Relaxed structures: R-3c Fe2O3(0001) on P41212 TeO2(101)

2 cells of Fe2O3(0001) on 1 of TeO2(101), with [1-210] along [010]; the film is strained by +3.8% and −4.3% in the plane and +0.3% along its normal. The learned potential PET-MAD placed the film on the substrate, for up to three pairs of terminations. DFT then relaxed up to 6 Å on each side of the interface, with the rest of the substrate held and the rest of the film rigid, and the same atoms of each slab alone.

The interface (40 Fe, 100 O and 20 Te atoms), relaxed in r2SCAN+rVV10:
160
Lattice="4.7759 0 0 0 8.9761 0 0 0 56" pbc="T T F"
O 3.868 0.232 7.151
Te 4.733 7.467 7.252
O 0.721 5.413 7.394
O 4.028 2.971 7.652
Te 2.676 1.696 7.981
O 3.372 6.709 8.331
O 1.035 8.15 8.74
Te 0.17 4.393 8.876
O 1.564 3.124 9.132
O 3.112 1.051 9.719
O 1.621 5.573 10.023
Te 2.272 7.318 10.014
Te 4.685 1.395 11.163
O 0.658 7.744 11.324
O 4.13 3.183 11.375
O 3.628 5.796 11.882
Te 2.497 4.29 12.184
O 3.543 0.507 12.387
O 1.155 1.86 12.807
Te 0.109 7.053 13.01
O 1.233 5.567 13.297
O 1.731 8.14 13.821
O 3.044 3.693 13.886
Te 2.279 0.957 14.021
Te 4.667 3.952 15.217
O 0.656 1.215 15.352
O 4.119 5.744 15.417
O 3.62 8.317 15.941
Te 2.497 6.831 16.228
O 3.543 3.049 16.431
O 1.155 4.401 16.851
Te 0.109 0.618 17.054
O 1.233 8.109 17.341
O 1.731 1.705 17.864
O 3.044 6.234 17.93
Te 2.279 3.498 18.065
Te 4.667 6.493 19.261
O 0.656 3.756 19.396
O 4.119 8.285 19.461
O 3.62 1.882 19.984
Te 2.497 0.396 20.272
O 3.543 5.59 20.475
O 1.155 6.942 20.894
Te 0.106 3.148 21.102
O 1.25 1.671 21.406
O 1.721 4.277 21.924
O 3.077 8.706 21.945
Te 2.3 6.066 22.095
Te 4.658 0.069 23.362
O 4.005 1.832 23.381
O 0.651 6.401 23.476
O 3.794 4.364 23.878
Te 2.476 2.985 24.256
O 3.449 8.141 24.517
O 1.081 0.752 25.017
Te 0.063 5.599 25.072
O 1.502 4.449 25.372
O 3.2 2.451 25.878
O 1.291 7.253 26.096
Te 2.344 8.857 26.171
Fe 2.894 2.886 27.716
Fe 0.499 7.243 27.919
O 1.285 8.942 28.125
O 3.487 7.399 28.18
O 1.181 2.903 28.296
O 3.694 4.4 28.298
O 3.553 1.275 28.352
O 1.189 5.659 28.367
Fe 0.449 1.428 29.184
Fe 2.862 5.843 29.186
Fe 0.447 4.288 29.596
Fe 2.846 8.836 29.627
O 2.073 7.255 30.476
O 1.938 1.304 30.588
O 4.494 2.718 30.558
O 2.077 4.436 30.616
O 4.315 5.82 30.579
O 4.494 8.901 30.554
Fe 2.818 2.844 31.413
Fe 0.446 7.324 31.421
Fe 0.481 1.259 32.04
Fe 2.876 5.733 32.043
O 3.583 4.117 32.836
O 1.195 8.605 32.836
O 3.582 1.444 32.907
O 1.36 2.78 32.871
O 1.194 5.932 32.907
O 3.748 7.269 32.871
Fe 0.471 4.315 33.712
Fe 2.859 8.803 33.712
Fe 2.814 2.741 34.323
Fe 0.426 7.229 34.323
O 2.09 1.126 35.127
O 4.478 5.614 35.127
O 4.478 2.939 35.197
O 1.924 4.276 35.163
O 2.09 7.427 35.197
O 4.312 8.764 35.163
Fe 0.425 1.323 36.003
Fe 2.813 5.811 36.003
Fe 0.471 4.237 36.614
Fe 2.858 8.725 36.614
O 1.195 2.621 37.418
O 3.583 7.109 37.418
O 3.748 1.284 37.453
O 3.582 4.436 37.489
O 1.36 5.772 37.453
O 1.194 8.924 37.489
Fe 2.859 2.819 38.294
Fe 0.471 7.307 38.294
Fe 0.426 1.245 38.905
Fe 2.814 5.733 38.905
O 4.312 2.78 39.745
O 2.09 4.118 39.709
O 1.924 7.268 39.745
O 4.478 8.606 39.709
O 2.09 1.443 39.779
O 4.478 5.931 39.779
Fe 0.425 4.315 40.584
Fe 2.813 8.803 40.584
Fe 2.858 2.741 41.196
Fe 0.471 7.229 41.196
O 3.583 1.125 42
O 3.748 4.276 42.035
O 1.195 5.613 42
O 1.36 8.764 42.035
O 1.194 2.94 42.07
O 3.582 7.428 42.07
Fe 0.471 1.323 42.875
Fe 2.859 5.811 42.875
Fe 0.426 4.237 43.487
Fe 2.814 8.725 43.487
O 1.924 1.284 44.326
O 4.478 2.622 44.291
O 4.312 5.772 44.326
O 2.09 7.11 44.291
O 2.09 4.435 44.361
O 4.478 8.923 44.361
Fe 2.811 2.815 45.158
Fe 0.423 7.303 45.158
Fe 0.466 1.222 45.718
Fe 2.854 5.71 45.718
O 3.599 1.349 46.638
O 1.365 2.744 46.554
O 3.596 4.119 46.558
O 1.211 5.837 46.638
O 3.753 7.232 46.554
O 1.209 8.607 46.558
Fe 0.433 4.25 47.587
Fe 2.821 8.738 47.587
Fe 2.803 2.707 47.934
Fe 0.415 7.195 47.934
O 2.122 1.172 48.816
O 4.425 2.854 48.849
O 1.929 4.146 48.817
O 4.51 5.66 48.816
O 2.037 7.342 48.849
O 4.317 8.635 48.817
Fe 0.358 1.228 48.953
Fe 2.746 5.716 48.953

The strained slab of R-3c Fe2O3(0001) alone (40 Fe and 60 O atoms), relaxed in r2SCAN+rVV10:
100
Lattice="4.7759 0 0 0 8.9761 0 0 0 34.56" pbc="T T F"
Fe 2.952 2.825 6.662
Fe 0.564 7.313 6.662
O 3.648 1.205 6.942
O 1.261 5.694 6.942
O 1.201 2.89 6.962
O 3.741 4.391 6.97
O 3.59 7.38 6.961
O 1.353 8.88 6.969
Fe 0.507 1.36 7.861
Fe 2.895 5.848 7.861
Fe 0.485 4.306 8.266
Fe 2.872 8.793 8.266
O 4.502 2.723 9.193
O 2.114 7.21 9.194
O 1.981 1.313 9.256
O 2.113 4.423 9.268
O 4.369 5.8 9.256
O 4.5 8.911 9.27
Fe 2.853 2.836 10.107
Fe 0.464 7.324 10.107
Fe 0.507 1.252 10.714
Fe 2.895 5.74 10.714
O 3.608 4.116 11.517
O 1.22 8.604 11.517
O 3.608 1.443 11.587
O 1.385 2.779 11.552
O 1.22 5.931 11.587
O 3.773 7.267 11.552
Fe 0.496 4.314 12.392
Fe 2.884 8.802 12.392
Fe 2.839 2.74 13.004
Fe 0.451 7.228 13.004
O 2.115 1.124 13.808
O 1.95 4.274 13.843
O 4.503 5.612 13.808
O 4.338 8.762 13.843
O 4.503 2.938 13.878
O 2.115 7.426 13.878
Fe 0.45 1.322 14.683
Fe 2.838 5.81 14.683
Fe 0.496 4.236 15.294
Fe 2.884 8.724 15.294
O 3.773 1.283 16.133
O 1.22 2.62 16.098
O 1.385 5.771 16.133
O 3.608 7.108 16.098
O 3.608 4.435 16.169
O 1.22 8.923 16.169
Fe 2.884 2.818 16.974
Fe 0.496 7.306 16.974
Fe 0.451 1.244 17.585
Fe 2.839 5.732 17.585
O 4.338 2.778 18.425
O 2.115 4.116 18.39
O 1.95 7.266 18.425
O 4.503 8.604 18.39
O 2.115 1.442 18.459
O 4.503 5.93 18.459
Fe 0.45 4.314 19.265
Fe 2.838 8.802 19.265
Fe 2.884 2.74 19.876
Fe 0.496 7.228 19.876
O 3.608 1.124 20.68
O 3.773 4.275 20.715
O 1.22 5.612 20.68
O 1.385 8.763 20.715
O 1.22 2.939 20.751
O 3.608 7.427 20.751
Fe 0.496 1.322 21.556
Fe 2.884 5.81 21.556
Fe 0.451 4.236 22.167
Fe 2.839 8.723 22.167
O 1.95 1.282 23.006
O 4.503 2.62 22.971
O 2.115 4.434 23.041
O 4.338 5.77 23.006
O 2.115 7.109 22.971
O 4.503 8.922 23.041
Fe 2.836 2.814 23.838
Fe 0.448 7.302 23.838
Fe 0.491 1.22 24.399
Fe 2.88 5.708 24.399
O 1.39 2.743 25.235
O 3.622 4.118 25.238
O 3.778 7.231 25.235
O 1.234 8.606 25.238
O 3.624 1.348 25.319
O 1.236 5.836 25.319
Fe 0.458 4.248 26.268
Fe 2.846 8.737 26.268
Fe 2.828 2.706 26.614
Fe 0.44 7.194 26.614
O 2.147 1.171 27.496
O 4.45 2.852 27.53
O 1.955 4.145 27.497
O 4.535 5.659 27.496
O 2.062 7.34 27.53
O 4.343 8.633 27.497
Fe 0.383 1.226 27.633
Fe 2.771 5.715 27.633
